Relaxed crystal structures

KMgGeS3 (Cm), relaxed in r2SCAN:
{"group": "Cm", "cell": {"a": 6.39, "b": 11.129, "c": 8.283, "beta": 104.37}, "sites": [["K", "4b", 0.167, 0.3299, 0.5], ["Mg", "4b", 0.0068, 0.3332, -0.0023], ["Ge", "2a", 0.057, 0, 0.1527], ["Ge", "2a", 0.9644, 0, 0.8632], ["S", "2a", 0.4161, 0, 0.2067], ["S", "4b", 0.9026, 0.17, 0.2059], ["S", "2a", 0.6037, 0, 0.7937], ["S", "4b", 0.1116, 0.169, 0.7983]]}

KCaGeS3 (Cm), relaxed in r2SCAN:
{"group": "Cm", "cell": {"a": 6.735, "b": 11.666, "c": 8.393, "beta": 104.51}, "sites": [["K", "4b", 0.167, 0.3278, 0.5], ["Ca", "4b", 0.0063, 0.3336, -0.0026], ["Ge", "2a", 0.0574, 0, 0.1537], ["Ge", "2a", 0.9668, 0, 0.8616], ["S", "2a", 0.3997, 0, 0.2204], ["S", "4b", 0.9147, 0.1608, 0.2173], ["S", "2a", 0.624, 0, 0.7836], ["S", "4b", 0.0992, 0.16, 0.785]]}

KGaGeS4 (Ama2), relaxed in r2SCAN:
{"group": "Ama2", "cell": {"a": 11.233, "b": 11.201, "c": 5.965}, "sites": [["K", "4a", 0, 0, 0], ["Ge", "4b", 0.25, 0.2559, -0.0022], ["Ga", "4b", 0.25, 0.2454, 0.4974], ["S", "8c", 0.0987, 0.2517, 0.2397], ["S", "4b", 0.25, 0.0996, 0.764], ["S", "4b", 0.25, 0.4026, 0.747]]}
